Relaxed crystal structures

CaPd6As4 (P-6m2), relaxed in r2SCAN:
{"group": "P-6m2", "cell": {"a": 7.396, "c": 3.925}, "sites": [["Ca", "1a", 0, 0, 0], ["Pd", "3j", 0.537, 0.463, 0], ["Pd", "3k", 0.1981, 0.8019, 0.5], ["As", "1c", "1/3", "2/3", 0], ["As", "3k", 0.8149, 0.1851, 0.5]]}

Ca2Pd2Pb (Fdd2), no spin, relaxed in r2SCAN:
{"group": "Fdd2", "cell": {"a": 10.194, "b": 16.295, "c": 5.697}, "sites": [["Ca", "16b", 0.8304, 0.0483, 0.51], ["Pd", "16b", 0.0776, 0.1235, 0.2818], ["Pb", "8a", 0, 0, -0.0137]]}

Ca2Pd2Pb (Immm), no spin, relaxed in r2SCAN:
{"group": "Immm", "cell": {"a": 4.582, "b": 5.819, "c": 8.8}, "sites": [["Ca", "4i", 0, 0, 0.2976], ["Pd", "4g", 0, 0.2697, 0], ["Pb", "2b", 0, 0.5, 0.5]]}

CaPdSi (P21/c), relaxed in r2SCAN:
{"group": "P2_1/c", "cell": {"a": 5.883, "b": 5.752, "c": 7.767, "beta": 116.54}, "sites": [["Ca", "4e", 0.2038, 0.1284, 0.3845], ["Pd", "4e", 0.3862, 0.6121, 0.3119], ["Si", "4e", 0.2184, 0.6191, 0.5464]]}

CaPdIn (Pnma), relaxed in r2SCAN:
{"group": "Pnma", "cell": {"a": 7.318, "b": 4.395, "c": 8.444}, "sites": [["Ca", "4c", 0.0323, 0.25, 0.1786], ["Pd", "4c", 0.2697, 0.25, 0.8736], ["In", "4c", 0.1469, 0.25, 0.5623]]}

CaPdIn (P-62m), relaxed in r2SCAN:
{"group": "P-62m", "cell": {"a": 7.534, "c": 4.123}, "sites": [["Ca", "3g", 0.5912, 0, 0.5], ["In", "3f", 0.2536, 0, 0], ["Pd", "2c", "1/3", "2/3", 0], ["Pd", "1b", 0, 0, 0.5]]}

CaPd2As2 (I4/mmm), relaxed in r2SCAN:
{"group": "I4/mmm", "cell": {"a": 4.298, "c": 10.241}, "sites": [["Ca", "2a", 0, 0, 0], ["Pd", "4d", 0, 0.5, 0.25], ["As", "4e", 0, 0, 0.3804]]}
